Relaxed structures from a DFT study of C at the Σ3 (111)[1-10] symmetric tilt grain boundary in bcc W

They can include metastable forms and reference structures, such as a clean host or a free molecule. Learned potentials proposed many of the starting structures, and made any amorphous part.

A bicrystal and its third vector (CW120), relaxed in r2SCAN:
121
Lattice="8.9633 0 0 4.4816 7.7624 0 0 0 28.1966" pbc="T T T"
W 6.721 3.877 0
W 11.201 3.88 0
W 4.48 7.76 0
W 8.963 7.761 0
W 4.481 2.585 1.244
W 8.963 2.584 1.245
W 6.722 6.466 1.245
W 11.204 6.467 1.245
W 2.24 1.29 2.003
W 6.722 1.291 2.006
W 4.482 5.173 2.003
W 8.964 5.172 2.002
W 2.24 3.879 2.903
W 6.721 3.878 2.901
W 4.482 7.76 2.902
W 8.963 7.761 2.901
W 4.481 2.585 3.864
W 8.963 2.585 3.865
W 6.723 6.466 3.861
W 11.203 6.466 3.865
W 2.24 1.291 4.749
W 6.723 1.291 4.749
W 4.482 5.173 4.749
W 8.962 5.173 4.749
W 2.242 3.878 5.664
W 6.721 3.879 5.663
W 4.482 7.76 5.663
W 8.962 7.761 5.663
W 4.482 2.585 6.591
W 8.963 2.588 6.592
W 6.722 6.467 6.597
W 11.202 6.465 6.592
W 2.239 1.293 7.501
W 6.722 1.292 7.499
W 4.48 5.173 7.501
W 8.963 5.173 7.494
W 4.479 0.001 8.427
W 8.96 -0.001 8.427
W 2.244 3.878 8.427
W 6.719 3.879 8.427
W 4.483 2.585 9.341
W 8.959 2.588 9.339
W 6.72 6.468 9.338
W 11.2 6.469 9.339
W 2.231 1.277 10.231
W 6.72 1.293 10.228
W 4.49 5.189 10.231
W 8.955 5.178 10.212
W 4.48 0 11.189
W 8.95 0.006 11.189
W 2.252 3.873 11.169
W 6.721 3.88 11.189
W 4.472 2.591 12.088
W 8.953 2.58 12.094
W 11.204 6.479 12.094
W 6.742 6.456 12.168
W 9.069 5.112 12.813
W 2.211 1.324 12.851
W 6.696 1.308 12.854
W 4.439 5.184 12.851
W 8.933 0.016 14.099
W 2.259 3.869 14.098
W 6.69 3.99 14.098
C 7.56 5.983 14.098
W 8.85 7.734 14.098
W 2.209 1.323 15.345
W 6.695 1.307 15.342
W 4.438 5.184 15.345
W 9.069 5.112 15.384
W 6.741 6.456 16.029
W 4.472 2.591 16.109
W 8.953 2.58 16.102
W 11.204 6.478 16.103
W 4.48 -0.001 17.007
W 8.95 0.005 17.008
W 2.252 3.873 17.028
W 6.72 3.88 17.007
W 2.231 1.277 17.966
W 6.721 1.293 17.968
W 4.49 5.189 17.966
W 8.955 5.177 17.984
W 4.483 2.585 18.855
W 8.959 2.588 18.858
W 6.72 6.468 18.858
W 11.2 6.469 18.858
W 4.48 0.001 19.769
W 8.961 -0.001 19.769
W 2.244 3.877 19.77
W 6.719 3.879 19.769
W 2.24 1.292 20.695
W 6.722 1.292 20.697
W 4.48 5.173 20.695
W 8.963 5.173 20.702
W 4.481 2.585 21.606
W 8.963 2.587 21.605
W 6.722 6.467 21.6
W 11.202 6.465 21.605
W 2.241 3.878 22.532
W 6.721 3.879 22.534
W 4.482 7.759 22.533
W 8.962 7.761 22.534
W 2.24 1.29 23.447
W 6.723 1.291 23.447
W 4.482 5.173 23.447
W 8.962 5.173 23.448
W 4.481 2.585 24.332
W 8.963 2.585 24.332
W 6.722 6.466 24.335
W 11.203 6.466 24.332
W 2.24 3.879 25.293
W 6.721 3.878 25.295
W 4.481 7.76 25.295
W 8.963 7.761 25.295
W 2.24 1.29 26.193
W 6.722 1.291 26.19
W 4.482 5.173 26.193
W 8.964 5.172 26.195
W 4.481 2.585 26.952
W 8.963 2.584 26.952
W 6.722 6.466 26.952
W 11.204 6.467 26.952

A bicrystal and its third vector (CW60), relaxed in r2SCAN:
61
Lattice="4.4816 0 -0.0004 0 7.7624 -0.0001 -0.0024 -0.0002 28.2146" pbc="T T T"
W 2.243 3.879 0
W 0.003 7.76 0.001
W 0.002 2.583 1.245
W 2.243 6.465 1.246
W 2.243 1.289 2.004
W 0.004 5.172 2.002
W 2.243 3.876 2.903
W 0.003 7.759 2.902
W 0.003 2.583 3.864
W 2.244 6.464 3.861
W 2.244 1.287 4.749
W 0.003 5.171 4.748
W 2.244 3.876 5.664
W 0.003 7.758 5.665
W 0.004 2.584 6.59
W 2.242 6.462 6.597
W 2.244 1.291 7.503
W 0.003 5.17 7.498
W 2.244 3.874 8.426
W 0 7.761 8.426
W 0.001 2.583 9.341
W 2.24 6.468 9.338
W 2.235 1.274 10.235
W 0.004 5.189 10.216
W 4.471 0.004 11.191
W 2.254 3.873 11.175
W 4.469 2.583 12.092
W 2.261 6.465 12.18
W 0.066 5.119 12.813
W 2.192 1.34 12.862
W 4.351 0.003 14.107
W 2.233 3.965 14.108
C 3.082 6.01 14.108
W 2.192 1.342 15.353
W 0.066 5.121 15.403
W 2.261 6.467 16.036
W 4.469 2.586 16.123
W 4.471 0.006 17.023
W 2.254 3.876 17.041
W 2.234 1.277 17.981
W 0.004 5.192 18
W 0.001 2.586 18.875
W 2.239 6.471 18.878
W -0.001 0.002 19.789
W 2.243 3.877 19.789
W 2.243 1.294 20.713
W 0.002 5.173 20.718
W 0.003 2.587 21.626
W 2.241 6.466 21.619
W 2.243 3.88 22.551
W 0.002 7.761 22.551
W 2.243 1.291 23.467
W 0.002 5.174 23.468
W 0.002 2.586 24.352
W 2.243 6.467 24.355
W 0.002 -0.001 25.313
W 2.242 3.879 25.313
W 2.242 1.291 26.211
W 0.003 5.174 26.215
W 0.001 2.585 26.971
W 2.243 6.467 26.97

A bicrystal and its third vector (CW30), relaxed in r2SCAN:
31
Lattice="4.4816 0 -0.0009 2.2408 3.8812 0.0002 -0.0058 0.005 28.2376" pbc="T T T"
W 2.25 3.876 0.001
W 4.486 2.587 1.244
W 2.246 1.293 1.992
W 2.245 3.881 2.898
W 4.486 2.587 3.856
W 2.245 1.293 4.744
W 2.244 3.881 5.662
W 4.485 2.587 6.588
W 2.242 1.295 7.496
W 2.243 3.882 8.419
W 4.478 2.591 9.33
W 2.239 1.296 10.216
W 4.479 0.003 11.175
W 4.486 2.587 12.176
W 2.253 1.288 12.825
W 4.35 0.078 14.119
C 5.277 2.131 14.12
W 2.253 1.288 15.415
W 4.486 2.587 16.063
W -0.003 0.004 17.064
W 2.239 1.297 18.023
W 4.478 2.592 18.91
W 2.242 3.882 19.821
W 2.242 1.295 20.743
W 4.484 2.588 21.651
W 2.243 3.882 22.578
W 2.244 1.294 23.495
W 4.484 2.588 24.383
W 2.245 3.881 25.341
W 2.245 1.294 26.247
W 4.486 2.587 26.996
